Relaxed surfaces of VFeTe2 (P-3m1)

Miller indices refer to the conventional cell with roughly a = 4.0 Å, c = 6.1 Å. A slab's termination, or an adsorbate's site, needn't be the most stable one. Unless it was free, the lattice is the bulk crystal's, which may come from another functional.

A (10-11) slab (8 Fe, 16 Te and 8 V atoms), relaxed in r2SCAN:
32
Lattice="7.38 0 0 -2.3833 7.8781 0 0 0 26.9338" pbc="T T F"
Te 2.161 7.149 8.237
Te -1.654 6.266 8.325
Te 3.493 3.157 8.45
Te -0.049 1.961 8.708
Fe 2.419 0.66 9.122
Fe 0.544 5.462 9.357
V 5.819 3.902 9.505
V 3.486 5.475 10.127
V 4.889 1.298 10.163
Fe -1.239 6.151 11.002
Fe -0.127 2.235 11.319
Te 2.559 0.668 11.73
Te 1.28 4.749 11.726
Te 5.063 3.64 12.042
Te 3.952 7.56 11.995
V 2.647 2.91 13.408
V 1.65 6.9 13.54
Te -0.766 6.169 14.906
Te 0.345 2.25 14.953
Te 4.121 1.263 15.218
Te 3.017 5.06 15.222
Fe 4.423 7.574 15.628
Fe 5.537 3.658 15.946
V 1.791 0.632 16.785
V 0.811 4.334 16.821
V -1.522 5.907 17.443
Fe 3.753 4.346 17.59
Fe 4.261 1.272 17.825
Te 4.346 7.849 18.239
Te 0.804 6.653 18.498
Te 5.951 3.543 18.623
Te 2.135 2.66 18.711

A (10-11) slab (8 Fe, 16 Te and 8 V atoms), relaxed in r2SCAN with the first 16 atoms held:
32
Lattice="7.38 0 0 -2.3833 7.8781 0 0 0 25.6521" pbc="T T F"
Te 0.327 2.233 10.373
Te -0.865 6.172 10.373
Fe 5.283 3.67 10.638
Fe 4.091 7.61 10.638
Te 4.05 1.169 10.903
Te 2.859 5.108 10.903
V 1.627 0.465 12.185
V 0.435 4.405 12.185
Te 5.392 3.701 13.467
Te 4.2 7.64 13.467
Fe 4.16 1.2 13.732
Fe 2.968 5.139 13.732
Te 1.736 2.637 13.997
Te 0.544 6.576 13.997
V 6.692 1.934 15.279
V 5.501 5.873 15.279
Te 2.482 0.717 7.142
Te 1.29 4.656 7.142
Fe 0.271 2.193 7.792
Fe -0.92 6.132 7.792
Te 5.181 3.632 7.854
Te 3.99 7.571 7.854
V 2.677 2.889 8.992
V 1.485 6.828 8.992
Te 4.161 1.242 16.491
Te 2.969 5.181 16.491
Fe 1.743 2.675 16.777
Fe 0.551 6.614 16.777
Te 0.682 0.199 17.317
Te -0.509 4.138 17.317
V 4.321 3.443 17.973
V 3.13 7.382 17.973

A (01-11) slab (16 Fe, 32 Te and 16 V atoms), relaxed in r2SCAN with the first 28 atoms held:
64
Lattice="7.38 0 0 -2.8873 15.8365 0 0 0 26.8711" pbc="T T F"
Te 6.297 2.398 11.646
Te 0.04 6.357 11.646
Te 1.163 10.316 11.646
Te 2.286 14.275 11.646
V 3.873 0.958 11.897
V 4.997 4.917 11.897
V -1.26 8.876 11.897
V -0.137 12.835 11.897
Te 2.573 3.476 12.147
Te 3.696 7.435 12.147
Te 4.82 11.394 12.147
Te -1.437 15.354 12.147
Fe 6.406 0.207 13.436
Fe 0.149 4.166 13.436
Fe 1.272 8.125 13.436
Fe 2.396 12.085 13.436
Te 3.982 0.897 14.724
Te 5.105 4.856 14.724
Te -1.152 8.816 14.724
Te -0.028 12.775 14.724
V 2.682 3.416 14.974
V 3.805 7.375 14.974
V 4.928 11.334 14.974
V -1.329 15.293 14.974
Te 0.258 1.975 15.225
Te 1.382 5.935 15.225
Te 2.505 9.894 15.225
Te 3.628 13.853 15.225
Te 7.022 0.027 8.184
Te 0.973 3.968 8.225
Te 2.059 7.865 8.208
Te 2.963 11.949 8.154
Te -1.522 8.794 8.939
Te 3.575 1.154 9.009
V 6.08 2.579 8.985
Te 4.754 5.009 9.048
V -0.185 6.344 8.977
V 0.883 10.251 8.997
Te -0.469 12.797 8.974
V 1.879 14.436 8.979
Fe 4.931 11.038 9.562
Fe -1.148 15.206 9.568
Fe 2.247 5.725 9.879
Fe 4.326 13.674 9.951
Fe 1.153 2.054 10.062
Fe 3.205 9.365 10.096
Fe 5.596 2.926 16.778
Fe 0.269 10.239 16.809
Fe 1.584 14.458 16.912
Fe -0.826 6.571 16.993
Fe 3.867 1.255 17.309
Fe -0.318 12.927 17.301
Te 4.047 7.285 17.823
V 0.539 2.045 17.875
Te 2.944 3.501 17.933
V 1.606 5.95 17.894
V 2.722 9.715 17.887
Te 5.227 11.141 17.862
V 4.033 13.694 17.891
Te -1 15.333 17.897
Te 0.448 8.326 18.648
Te 5.837 0.346 18.715
Te -0.639 4.43 18.663
Te 1.778 12.268 18.684

A (20-21) slab (14 Fe, 28 Te and 14 V atoms), relaxed in r2SCAN:
56
Lattice="8.2307 0 0 2.1984 12.719 0 0 0 26.5862" pbc="T T F"
Te 4.036 8.119 7.461
Te 8.131 8.301 7.496
Te 4.202 11.79 8.315
Te 8.73 11.956 8.354
Fe 2.071 9.717 8.452
Fe 5.961 9.806 8.52
Te 8.485 2.598 8.734
Te 4.309 2.367 8.888
V 6.138 7.236 9.144
V 1.953 7.286 9.158
V 6.447 12.449 9.509
Fe 6.385 3.772 10.005
Fe 2.165 3.909 10.037
V 6.62 1.27 10.302
V 2.132 1.235 10.41
Te 4.105 5.786 10.473
Te 8.223 5.832 10.547
Fe 4.373 11.233 10.891
Fe 8.494 11.41 10.926
Te 6.22 9.149 11.085
Te 2.13 9.222 11.071
Te 0.158 0.023 12.052
Te 6.346 12.62 12.152
Te 6.25 3.11 12.549
V 4.154 7.81 12.483
V 8.323 7.822 12.533
Te 2.11 3.156 12.55
Fe 4.202 4.916 13.247
Fe 8.273 4.897 13.335
V 4.15 1.991 14.049
Te 2.133 6.657 14.032
Te 6.224 6.704 14.034
V 8.32 2.002 14.099
Te 8.326 9.913 14.429
Te 4.084 9.79 14.53
Te 2.114 0.591 15.51
Te 6.253 0.664 15.497
Fe 6.177 11.12 15.657
Fe 2.068 11.299 15.691
Te 4.252 3.981 16.035
Te 8.37 4.026 16.109
V 2.111 8.578 16.172
V 5.851 8.543 16.281
Fe 2.078 5.903 16.544
Fe 6.089 6.041 16.578
V 8.224 10.083 17.073
V 2.291 2.527 17.424
V 6.337 2.576 17.439
Te 8.164 7.447 17.694
Te 3.988 7.214 17.848
Fe 6.513 0.007 18.062
Fe 2.172 0.095 18.129
Te 5.94 10.575 18.23
Te 2.238 10.742 18.268
Te 4.344 1.511 19.086
Te 8.439 1.694 19.122
